Relaxed surfaces of AlZnNO (Pna21)

Miller indices refer to the conventional cell with roughly a = 5.4 Å, b = 6.3 Å, c = 5.1 Å. A slab's termination, or an adsorbate's site, needn't be the most stable one. Unless it was free, the lattice is the bulk crystal's, which may come from another functional.

A (110) slab (12 Al, 12 N, 12 O and 12 Zn atoms), relaxed in r2SCAN with the first 16 atoms held:
48
Lattice="5.1726 0 0 0 8.3431 0 0 0 25.545" pbc="T T F"
Zn 5.094 1.398 11.089
O 2.053 1.469 11.088
O 4.639 7.7 11.475
Zn 2.508 7.771 11.474
Zn 5.094 4.237 12.222
O 2.053 4.224 12.293
Al 2.594 2.483 12.521
N 4.432 2.436 12.597
N 1.846 7.113 13.191
Al 0.008 7.195 13.156
Al 2.594 5.477 13.524
N 4.432 5.559 13.489
N 1.846 1.892 14.083
Al 0.008 1.845 14.158
O 4.639 0.104 14.387
Zn 2.508 0.092 14.457
O 2.046 6.253 7.047
Zn 0.166 6.076 7.255
O 4.6 4.318 7.423
Zn 2.705 4.517 7.582
Zn 0.053 0.663 8.35
O 2.009 0.669 8.266
Al 2.595 7.326 8.378
N 4.44 7.266 8.467
N 1.847 3.579 9.022
Al 0.009 3.679 8.981
Al 2.592 1.942 9.368
N 4.428 2.058 9.365
N 1.859 6.703 9.977
Al 0.014 6.654 10.068
O 4.652 4.917 10.285
Zn 2.495 4.898 10.357
Zn 5.089 4.875 15.18
O 2.058 4.975 15.216
O 4.649 2.855 15.602
Zn 2.505 2.96 15.578
O 2.032 7.724 16.388
Zn 5.103 7.744 16.454
N 4.422 5.944 16.684
Al 2.587 6.002 16.69
N 1.825 2.27 17.347
Al 5.153 2.293 17.342
Al 2.69 0.702 17.39
N 4.416 0.696 17.654
Al 0.116 5.158 18.042
N 1.845 5.433 18.246
O 4.575 3.611 18.418
Zn 2.606 3.706 18.386

A (120) slab (16 Al, 16 N, 16 O and 16 Zn atoms), relaxed in r2SCAN:
64
Lattice="5.1726 0 0 0 12.5408 0 0 0 23.3151" pbc="T T F"
N 1.843 0.151 6.699
Zn 2.479 10.961 6.915
N 1.816 9.225 6.991
O 2.021 3.279 7.138
Al 0.183 12.53 7.222
Al 0.095 9.386 7.268
O 4.53 10.99 7.333
Zn 0.165 3.197 7.351
Zn 0.053 6.29 7.446
O 1.999 6.265 7.375
Zn 2.494 1.489 7.908
Al 2.562 7.871 7.91
N 4.405 7.953 7.927
Al 2.575 4.701 8.028
O 4.633 1.4 8.052
N 4.423 4.674 8.122
N 1.835 4.653 9.74
O 2.032 7.95 9.73
N 1.835 1.398 9.834
Al 5.171 4.631 9.837
Zn 5.08 7.865 9.815
Al 0.004 1.478 9.854
O 1.968 10.935 10.088
Zn 5.164 10.93 10.147
Zn 2.486 3.051 10.613
O 4.618 3.057 10.578
N 4.402 0.05 10.677
Al 2.557 9.384 10.743
Al 2.56 12.505 10.699
O 4.618 6.061 10.824
Zn 2.476 6.15 10.769
N 4.397 9.338 10.874
N 1.811 9.303 12.441
O 2.032 0.039 12.491
Zn 5.062 12.491 12.546
N 1.816 6.05 12.638
Al 5.147 6.136 12.616
Al 5.143 9.257 12.573
O 2.032 3.043 12.737
Zn 5.073 3.049 12.702
Zn 2.578 7.711 13.168
O 4.554 7.705 13.227
Al 2.584 1.469 13.479
Al 2.59 4.622 13.461
N 4.421 4.702 13.481
Zn 2.494 10.775 13.5
N 4.421 1.447 13.575
O 4.619 10.69 13.585
N 1.837 1.426 15.193
Al 5.161 1.399 15.287
O 2.047 4.7 15.263
Zn 5.08 4.611 15.407
N 1.818 10.688 15.388
Al 5.149 10.769 15.405
Zn 2.639 12.351 15.869
O 4.585 12.376 15.94
Zn 2.752 2.903 15.964
O 1.943 7.651 15.982
Al 2.681 9.255 16.047
Al 2.769 6.111 16.094
O 4.608 2.821 16.177
N 4.402 9.416 16.325
Zn 5.065 7.68 16.4
N 4.429 5.949 16.616

A (320) slab (28 Al, 28 N, 28 O and 28 Zn atoms), relaxed in r2SCAN with the first 60 atoms held:
112
Lattice="5.1726 0 0 0 21.917 0 0 0 24.8912" pbc="T T F"
Al 0.008 4.866 10.025
Al 0.008 10.309 10.046
Al 2.594 8.552 10.084
N 4.432 8.639 10.066
N 1.846 10.221 10.065
Al 2.594 13.995 10.105
Zn 5.094 15.773 10.14
O 4.639 19.315 10.057
Zn 2.508 19.385 10.069
Zn 5.094 21.392 10.061
O 2.053 21.463 10.073
N 4.432 13.934 10.17
O 2.053 15.747 10.207
O 4.639 11.308 11.491
N 1.846 13.121 11.527
O 4.639 5.593 11.624
Zn 2.508 5.663 11.637
O 2.053 7.74 11.641
Zn 5.094 7.67 11.628
Zn 2.508 11.282 11.557
Al 0.008 13.06 11.593
N 4.432 16.834 11.633
N 1.846 18.416 11.632
Al 0.008 18.503 11.613
N 4.432 0.212 11.738
Al 2.594 0.272 11.672
Zn 5.094 2.05 11.708
Al 2.594 16.747 11.652
O 2.053 2.025 11.775
Zn 2.508 19.477 13.125
O 4.639 19.502 13.058
N 1.846 21.316 13.095
Al 2.594 3.024 13.219
N 4.432 3.111 13.2
N 1.846 4.693 13.199
Al 0.008 4.781 13.181
Al 2.594 8.467 13.24
O 4.639 13.787 13.192
Zn 2.508 13.857 13.204
O 2.053 15.935 13.208
Zn 5.094 15.864 13.196
Al 0.008 21.255 13.16
N 4.432 8.406 13.305
O 2.053 10.22 13.342
Zn 5.094 10.245 13.275
O 4.639 5.78 14.625
Zn 2.508 5.754 14.692
Al 0.008 7.532 14.728
N 1.846 7.593 14.662
Al 0.008 12.975 14.748
Zn 2.508 0.135 14.771
O 4.639 0.065 14.759
Zn 5.094 2.142 14.763
O 2.053 2.212 14.776
Al 2.594 11.219 14.786
N 4.432 11.306 14.768
N 1.846 12.888 14.767
Al 2.594 16.661 14.807
Zn 5.094 18.439 14.843
N 4.432 16.601 14.872
N 4.423 19.399 7
Al 2.694 19.614 7.228
Zn 5.168 21.116 7.208
O 1.971 21.201 7.198
N 1.816 18.527 8.366
Al 5.145 18.46 8.387
Al 2.558 0.414 8.463
N 4.402 0.463 8.453
N 1.826 2.044 8.452
O 4.586 16.789 8.529
N 4.443 5.697 8.577
O 4.599 11.221 8.615
O 2.035 13.215 8.588
Al 0.097 2.011 8.709
O 1.997 7.521 8.744
Zn 0.145 12.993 8.747
Zn 2.712 16.889 8.683
Al 2.709 5.923 8.797
Zn 0.013 7.429 8.763
Zn 2.703 11.4 8.792
Zn 2.522 3.086 9.875
O 4.622 3.112 9.958
N 1.839 4.898 9.983
O 2.06 18.418 14.904
Zn 0.139 10.213 16.047
Zn 2.645 14.037 16.048
O 4.598 13.998 16.097
O 2.015 10.327 16.21
O 4.65 8.322 16.335
Al 0 15.679 16.32
N 1.846 15.763 16.259
Al 0.003 21.14 16.339
N 1.843 21.069 16.348
N 4.41 2.911 16.434
Al 2.571 2.972 16.433
Zn 2.481 8.44 16.387
Al 2.588 19.397 16.416
N 4.428 19.481 16.391
O 2.036 4.73 16.498
Zn 5.104 4.706 16.561
Zn 2.585 0.376 17.639
Al 0.106 1.87 17.611
Zn 0.112 18.289 17.635
O 4.569 0.275 17.66
Al 2.659 5.93 17.709
Al 0.101 7.306 17.707
Zn 2.744 16.713 17.67
N 1.836 2.102 17.849
O 4.623 16.484 17.831
O 2.006 18.471 17.824
N 4.395 5.805 17.958
N 1.83 7.474 17.953

A (210) slab (20 Al, 20 N, 20 O and 20 Zn atoms), relaxed in r2SCAN with the first 28 atoms held:
80
Lattice="5.1726 0 0 0 13.8117 0 0 0 25.9079" pbc="T T F"
Al 0.008 3.683 10.83
N 1.846 3.75 10.772
Al 2.594 7.338 11.306
N 4.432 7.427 11.298
N 1.846 8.999 11.476
Al 0.008 9.088 11.468
Al 2.594 12.744 11.944
N 4.432 12.676 12.002
O 2.053 0.662 12.245
Zn 5.094 0.695 12.182
O 4.639 4.223 12.501
Zn 2.508 4.292 12.521
Zn 5.094 6.287 12.74
O 2.053 6.355 12.761
O 4.639 9.917 13.016
Zn 2.508 9.884 13.08
Al 0.008 11.646 13.317
N 1.846 11.714 13.259
Al 2.594 1.49 13.793
N 4.432 1.579 13.785
Al 0.008 3.24 13.955
N 1.846 3.151 13.963
Al 2.594 6.896 14.432
N 4.432 6.828 14.49
O 2.053 8.625 14.732
Zn 5.094 8.658 14.669
O 4.639 12.187 14.988
Zn 2.508 12.255 15.008
N 4.438 10.505 6.963
Al 2.709 10.693 7.224
Zn 5.171 12.188 7.392
O 1.988 12.277 7.387
O 4.601 2.227 7.622
Zn 2.708 2.376 7.827
O 2.04 4.199 7.838
Zn 0.151 3.967 7.984
O 4.596 7.745 8.188
Al 5.158 9.42 8.24
N 1.83 9.493 8.243
Zn 2.723 7.826 8.37
Al 2.597 13.211 8.789
N 4.437 13.288 8.792
Al 0.007 1.144 8.917
N 1.849 1.058 8.934
Al 2.603 4.78 9.435
N 4.437 4.731 9.505
O 2.064 6.51 9.74
Zn 5.102 6.56 9.667
O 4.652 10.074 9.992
Zn 2.502 10.153 10.043
Zn 5.074 12.119 10.25
O 2.064 12.209 10.267
O 4.653 1.941 10.535
Zn 2.5 1.908 10.608
Zn 5.104 0.456 15.214
O 2.059 0.524 15.274
Zn 2.531 4.051 15.537
O 4.632 4.065 15.495
Al 0.02 5.769 15.768
N 1.856 5.86 15.754
Al 2.583 9.42 16.335
N 4.419 9.526 16.31
N 1.845 11.097 16.455
Al 0.006 11.179 16.454
N 4.424 1.002 16.974
Al 2.584 1.075 16.996
O 2.047 2.811 17.247
Zn 5.127 2.758 17.336
Zn 0.127 8.27 17.426
O 4.655 6.366 17.474
Zn 2.492 6.486 17.564
O 2 8.372 17.628
O 4.575 12.058 17.893
Zn 2.59 12.159 17.882
Al 0.118 13.646 18.029
N 1.847 0.04 18.297
Al 2.669 3.855 18.59
Al 0.111 5.217 18.732
N 4.404 3.7 18.829
N 1.837 5.358 19.011

A (110) slab (24 Al, 24 N, 24 O and 24 Zn atoms), relaxed in r2SCAN:
96
Lattice="5.1726 0 0 0 16.6861 0 0 0 26.6797" pbc="T T F"
O 2.028 14.62 7.037
Zn 0.149 14.438 7.246
O 4.585 12.679 7.409
Zn 2.693 12.887 7.563
O 1.989 0.68 8.264
O 1.983 9.049 8.263
Zn 5.171 8.951 8.302
Zn 0.045 0.674 8.35
N 4.424 7.214 8.424
Al 2.576 15.686 8.374
N 4.421 15.624 8.465
Al 2.694 7.494 8.624
N 1.818 3.59 9.048
N 1.833 11.954 9.005
Al 5.166 12.026 8.961
Al 2.553 1.982 9.343
Al 0.094 3.617 9.326
N 4.424 10.396 9.338
N 4.391 2.056 9.37
Al 2.583 10.335 9.36
N 1.825 6.711 9.985
Al 5.16 6.659 9.99
N 1.838 15.052 9.968
Al 5.167 14.997 10.059
Zn 2.519 4.912 10.203
O 4.609 4.941 10.315
O 4.634 13.261 10.275
Zn 2.48 13.254 10.355
Zn 5.086 1.366 11.125
O 2.042 1.457 11.091
O 2.045 9.834 11.069
Zn 5.079 9.751 11.082
O 4.626 7.691 11.452
Zn 2.501 7.768 11.489
O 4.626 16.038 11.473
Zn 2.469 16.124 11.463
Zn 5.07 12.579 12.213
O 2.028 4.218 12.317
Zn 5.108 4.235 12.289
O 2.04 12.567 12.284
Al 2.574 2.486 12.514
Al 2.582 10.826 12.511
N 4.418 2.433 12.602
N 4.421 10.778 12.592
Al 5.159 7.203 13.148
N 1.823 7.102 13.18
N 1.829 15.459 13.192
Al 5.164 15.533 13.163
Al 2.573 5.469 13.532
N 4.41 5.57 13.499
Al 2.578 13.825 13.517
N 4.415 13.899 13.488
N 1.834 1.894 14.087
N 1.832 10.239 14.078
Al 5.168 1.845 14.169
Al 5.16 10.186 14.166
O 4.626 0.105 14.395
Zn 2.522 8.437 14.391
O 4.615 8.454 14.363
Zn 2.483 0.093 14.467
Zn 5.087 4.904 15.191
O 2.04 4.981 15.228
Zn 5.056 13.234 15.217
O 2.039 13.32 15.206
O 4.632 2.838 15.61
Zn 2.493 2.921 15.598
O 4.628 11.214 15.589
Zn 2.5 11.306 15.555
Zn 5.066 16.103 16.325
O 2.022 7.731 16.365
O 2.048 16.097 16.405
Zn 5.105 7.759 16.477
Al 2.58 14.361 16.62
Al 2.574 6.013 16.689
N 4.412 5.96 16.695
N 4.424 14.306 16.711
N 1.838 2.276 17.342
Al 5.17 2.337 17.32
N 1.805 10.616 17.309
Al 5.14 10.69 17.336
Al 2.68 9.055 17.354
N 4.405 9.081 17.632
Al 2.58 0.646 17.718
N 4.419 0.718 17.675
Al 0.107 5.178 18.055
N 1.835 13.733 18.215
N 1.837 5.458 18.256
Zn 2.631 11.998 18.33
Al 5.163 13.672 18.305
O 4.569 3.622 18.417
Zn 2.585 3.72 18.378
O 4.576 11.992 18.416
Zn 0.106 16.471 19.117
O 1.999 16.679 19.27
Zn 2.735 14.919 19.433
O 4.614 14.738 19.643
